Relaxed structures: F-43m BeS(111)A on P63/mmc MoTe2(0001)

4 cells of BeS(111)A on 4 of MoTe2(0001), with [1-10] along [11-20]; the film is strained by +3.1% and +3.1% in the plane and −1.0% along its normal. The learned potential PET-MAD placed the film on the substrate, for up to three pairs of terminations. DFT then relaxed up to 6 Å on each side of the interface, with the rest of the substrate held and the rest of the film rigid, and the same atoms of each slab alone.

The interface (32 Be, 16 Mo, 32 S and 32 Te atoms), relaxed in r2SCAN+rVV10:
112
Lattice="7.0916 0 0 -3.5458 6.1415 0 0 0 61.44" pbc="T T F"
Te 1.768 1.024 6.529
Te 5.314 1.024 6.529
Te -0.005 4.094 6.529
Te 3.541 4.094 6.529
Mo -0.007 2.048 8.319
Mo 3.539 2.048 8.319
Mo -1.78 5.119 8.319
Mo 1.766 5.119 8.319
Te 1.767 1.024 10.113
Te 5.313 1.024 10.113
Te -0.006 4.094 10.113
Te 3.54 4.094 10.113
Te 0 2.047 13.591
Te 3.546 2.047 13.591
Te -1.773 5.118 13.591
Te 1.773 5.118 13.591
Mo 1.773 1.024 15.386
Mo 5.319 1.024 15.386
Mo 0 4.094 15.386
Mo 3.546 4.094 15.386
Te 0 2.047 17.181
Te 3.546 2.047 17.181
Te -1.773 5.118 17.181
Te 1.773 5.118 17.181
Te 1.773 1.024 20.71
Te 5.319 1.024 20.71
Te 0 4.094 20.71
Te 3.546 4.094 20.71
Mo 0 2.047 22.506
Mo 3.546 2.047 22.506
Mo -1.773 5.118 22.506
Mo 1.773 5.118 22.506
Te 1.773 1.024 24.301
Te 5.319 1.024 24.301
Te 0 4.094 24.301
Te 3.546 4.094 24.301
Te 0.012 2.05 27.771
Te 3.558 2.05 27.771
Te -1.761 5.121 27.771
Te 1.785 5.121 27.753
Mo 1.786 1.026 29.564
Mo 5.331 1.009 29.559
Mo 0.028 4.106 29.559
Mo 3.543 4.106 29.559
Te 0.01 2.052 31.333
Te 3.561 2.052 31.334
Te -1.76 5.118 31.333
Te 1.785 5.121 31.38
Be 0.108 1.996 34.253
Be 3.463 1.996 34.253
Be -1.761 5.231 34.253
S -1.76 3.074 34.515
S 1.786 3.099 34.491
S 0.033 6.133 34.491
S 3.538 6.133 34.491
Be 0.013 0.004 36.598
Be 3.559 0.003 36.598
Be 1.786 3.073 36.598
Be -1.76 3.074 36.671
S 1.786 1.027 37.304
S 5.332 1.025 37.289
S 0.015 4.098 37.288
S 3.557 4.098 37.288
Be 1.785 1.027 39.398
Be 5.331 1.027 39.398
Be 0.012 4.098 39.398
Be 3.558 4.098 39.398
S 0.013 2.051 40.071
S 3.559 2.051 40.071
S -1.76 5.122 40.071
S 1.786 5.122 40.071
Be 0.012 2.051 42.178
Be 3.558 2.051 42.178
Be -1.76 5.122 42.178
Be 1.785 5.122 42.178
S 0.013 0.004 42.852
S 3.559 0.004 42.852
S -1.76 3.074 42.852
S 1.786 3.074 42.852
Be 0.013 0.004 44.959
Be 3.558 0.004 44.959
Be -1.76 3.074 44.959
Be 1.785 3.074 44.959
S 1.786 1.027 45.633
S 5.332 1.027 45.633
S 0.013 4.098 45.633
S 3.559 4.098 45.633
Be 1.785 1.027 47.74
Be 5.331 1.027 47.74
Be 0.012 4.098 47.74
Be 3.558 4.098 47.74
S 0.013 2.051 48.413
S 3.559 2.051 48.413
S -1.76 5.122 48.413
S 1.786 5.122 48.413
Be 0.059 2.045 50.499
Be 3.513 2.033 50.517
Be -1.765 5.178 50.507
Be 1.761 5.162 50.537
S -1.744 3.084 51.018
S -0.006 0.013 51.221
S 3.544 0.006 51.229
S 1.78 3.128 51.286
Be 5.325 2.903 52.986
Be 0.05 0.087 53.373
Be 3.494 0.11 53.372
Be 1.783 2.937 53.447
S 1.763 1.013 54.041
S 5.351 1.091 53.996
S 3.65 4.062 54.031
S -0.089 4.08 54.072
Be -1.76 3.621 54.95

The strained slab of F-43m BeS(111)A alone (32 Be and 32 S atoms), relaxed in r2SCAN+rVV10:
64
Lattice="7.0916 0 0 -3.5458 6.1415 0 0 0 33.6" pbc="T T F"
Be 0.116 1.995 6.535
Be 3.453 1.994 6.536
Be -1.763 5.242 6.536
S -1.76 3.076 6.63
S 1.785 3.106 6.611
S 0.034 6.132 6.612
S 3.534 6.135 6.61
Be 0.013 0.004 8.711
Be 3.559 0.003 8.712
Be 1.786 3.074 8.712
Be -1.76 3.075 8.79
S 1.787 1.027 9.429
S 5.331 1.026 9.411
S 0.015 4.1 9.412
S 3.557 4.1 9.411
Be 1.783 1.03 11.513
Be 5.329 1.03 11.513
Be 0.01 4.101 11.513
Be 3.556 4.101 11.513
S 0.01 2.053 12.186
S 3.556 2.053 12.186
S -1.762 5.124 12.186
S 1.783 5.124 12.186
Be 0.01 2.054 14.294
Be 3.556 2.054 14.294
Be -1.763 5.124 14.294
Be 1.783 5.124 14.294
S 0.01 0.006 14.967
S 3.556 0.006 14.967
S -1.762 3.077 14.967
S 1.783 3.077 14.967
Be 0.01 0.006 17.074
Be 3.556 0.006 17.074
Be -1.763 3.077 17.074
Be 1.783 3.077 17.074
S 1.783 1.03 17.748
S 5.329 1.03 17.748
S 0.01 4.101 17.748
S 3.556 4.101 17.748
Be 1.783 1.03 19.855
Be 5.329 1.03 19.855
Be 0.01 4.101 19.855
Be 3.556 4.101 19.855
S 0.01 2.053 20.529
S 3.556 2.053 20.529
S -1.762 5.124 20.529
S 1.783 5.124 20.529
Be 0.056 2.047 22.614
Be 3.511 2.036 22.632
Be -1.768 5.18 22.622
Be 1.758 5.165 22.652
S -1.746 3.087 23.133
S -0.009 0.016 23.337
S 3.542 0.009 23.344
S 1.778 3.13 23.401
Be 5.322 2.906 25.101
Be 0.048 0.089 25.488
Be 3.492 0.112 25.487
Be 1.78 2.94 25.562
S 5.349 1.094 26.111
S 3.648 4.065 26.146
S 1.76 1.016 26.156
S -0.091 4.083 26.188
Be -1.762 3.624 27.065

The interface (32 Be, 16 Mo, 32 S and 32 Te atoms), relaxed in r2SCAN+rVV10:
112
Lattice="7.0916 0 0 -3.5458 6.1415 0 0 0 64" pbc="T T F"
Te 1.768 1.024 7.371
Te 5.314 1.024 7.371
Te -0.005 4.094 7.371
Te 3.541 4.094 7.371
Mo -0.007 2.048 9.16
Mo 3.539 2.048 9.16
Mo -1.78 5.119 9.16
Mo 1.766 5.119 9.16
Te 1.767 1.024 10.954
Te 5.313 1.024 10.954
Te -0.006 4.094 10.954
Te 3.54 4.094 10.954
Te 0 2.047 14.432
Te 3.546 2.047 14.432
Te -1.773 5.118 14.432
Te 1.773 5.118 14.432
Mo 1.773 1.024 16.227
Mo 5.319 1.024 16.227
Mo 0 4.094 16.227
Mo 3.546 4.094 16.227
Te 0 2.047 18.023
Te 3.546 2.047 18.023
Te -1.773 5.118 18.023
Te 1.773 5.118 18.023
Te 1.773 1.024 21.552
Te 5.319 1.024 21.552
Te 0 4.094 21.552
Te 3.546 4.094 21.552
Mo 0 2.047 23.347
Mo 3.546 2.047 23.347
Mo -1.773 5.118 23.347
Mo 1.773 5.118 23.347
Te 1.773 1.024 25.142
Te 5.319 1.024 25.142
Te 0 4.094 25.142
Te 3.546 4.094 25.142
Te -0.097 2.109 28.598
Te 3.477 2.105 28.6
Te -1.853 5.158 28.6
Te 1.695 5.169 28.621
Mo 1.685 1.08 30.358
Mo 5.237 1.076 30.41
Mo -0.081 4.148 30.41
Mo 3.468 4.145 30.412
Te -0.062 2.089 32.185
Te 3.433 2.08 32.174
Te -1.852 5.208 32.174
Te 1.693 5.17 32.212
S 5.024 3.245 35.09
Be -0.563 2.375 36.399
Be 3.516 2.376 36.398
Be -2.069 4.986 36.4
S 1.475 1.199 36.781
Be 1.475 5.293 37.069
S 5.02 1.15 37.294
S -0.255 4.294 37.294
S 3.206 4.293 37.292
Be 1.471 1.201 39.049
Be 5.017 1.182 39.377
Be -0.286 4.28 39.376
Be 3.231 4.279 39.375
S 3.213 0.194 39.959
S 6.821 0.193 39.958
S 1.472 3.213 39.958
S 5.019 3.247 39.988
Be 3.244 0.177 42.072
Be 6.79 0.177 42.072
Be 1.471 3.247 42.072
Be 5.017 3.247 42.072
S -0.301 2.224 42.745
S 3.244 2.224 42.745
S -2.074 5.295 42.745
S 1.471 5.295 42.745
Be -0.302 2.224 44.852
Be 3.244 2.224 44.852
Be -2.075 5.295 44.852
Be 1.471 5.295 44.852
S 1.471 1.2 45.526
S 5.017 1.2 45.526
S -0.301 4.271 45.526
S 3.244 4.271 45.526
Be 1.471 1.2 47.633
Be 5.017 1.2 47.633
Be -0.302 4.271 47.633
Be 3.244 4.271 47.633
S 3.244 0.177 48.307
S 6.79 0.177 48.307
S 1.471 3.248 48.307
S 5.017 3.248 48.307
Be 3.244 0.177 50.414
Be 6.79 0.177 50.414
Be 1.471 3.247 50.414
Be 5.017 3.247 50.414
S -0.301 2.224 51.087
S 3.244 2.224 51.087
S -2.074 5.295 51.087
S 1.471 5.295 51.087
Be -0.305 2.221 53.176
Be 3.24 2.248 53.191
Be -2.098 5.282 53.19
Be 1.488 5.283 53.19
S 3.241 4.273 53.836
S 1.487 1.188 53.867
S 4.995 1.19 53.867
S -0.305 4.29 53.868
Be 1.075 1.429 55.882
Be 5.41 1.429 55.883
Be -0.307 3.809 55.883
Be 3.24 4.272 55.943
S 6.788 0.173 56.682
S 1.472 3.251 56.681
S 5.008 3.25 56.684

The strained slab of F-43m BeS(111)A alone (32 Be and 32 S atoms), relaxed in r2SCAN+rVV10:
64
Lattice="7.0916 0 0 -3.5458 6.1415 0 0 0 35.84" pbc="T T F"
S 4.997 3.263 7.094
Be -0.61 2.404 8.433
Be 3.512 2.404 8.432
Be -2.095 4.983 8.436
S 1.451 1.212 8.834
Be 1.451 5.307 9.145
S 4.997 1.169 9.341
S -0.284 4.306 9.342
S 3.186 4.306 9.341
Be 1.451 1.211 11.084
Be 4.996 1.198 11.426
Be -0.309 4.288 11.427
Be 3.211 4.29 11.426
S 3.194 0.204 12.005
S 6.799 0.206 12.005
S 1.452 3.223 12.005
S 4.997 3.259 12.037
Be 3.224 0.187 14.117
Be 6.77 0.187 14.117
Be 1.451 3.257 14.117
Be 4.997 3.257 14.117
S -0.322 2.234 14.79
S 3.224 2.234 14.79
S -2.095 5.305 14.79
S 1.451 5.305 14.79
Be -0.322 2.234 16.898
Be 3.224 2.234 16.898
Be -2.095 5.305 16.898
Be 1.451 5.305 16.898
S 1.451 1.21 17.571
S 4.997 1.21 17.571
S -0.322 4.281 17.571
S 3.224 4.281 17.571
Be 1.451 1.21 19.678
Be 4.997 1.21 19.678
Be -0.322 4.281 19.678
Be 3.224 4.281 19.678
S 3.224 0.187 20.352
S 6.77 0.187 20.352
S 1.451 3.258 20.352
S 4.997 3.258 20.352
Be 3.224 0.187 22.459
Be 6.77 0.187 22.459
Be 1.451 3.257 22.459
Be 4.997 3.257 22.459
S -0.322 2.234 23.133
S 3.224 2.234 23.133
S -2.095 5.305 23.133
S 1.451 5.305 23.133
Be -0.325 2.231 25.221
Be 3.22 2.259 25.236
Be -2.119 5.292 25.235
Be 1.468 5.293 25.235
S 1.466 1.198 25.912
S 4.975 1.2 25.912
S -0.325 4.3 25.913
S 3.22 4.283 25.882
Be 1.055 1.439 27.927
Be 5.389 1.439 27.928
Be -0.327 3.819 27.928
Be 3.22 4.282 27.988
S 6.768 0.183 28.727
S 1.452 3.26 28.726
S 4.987 3.26 28.729
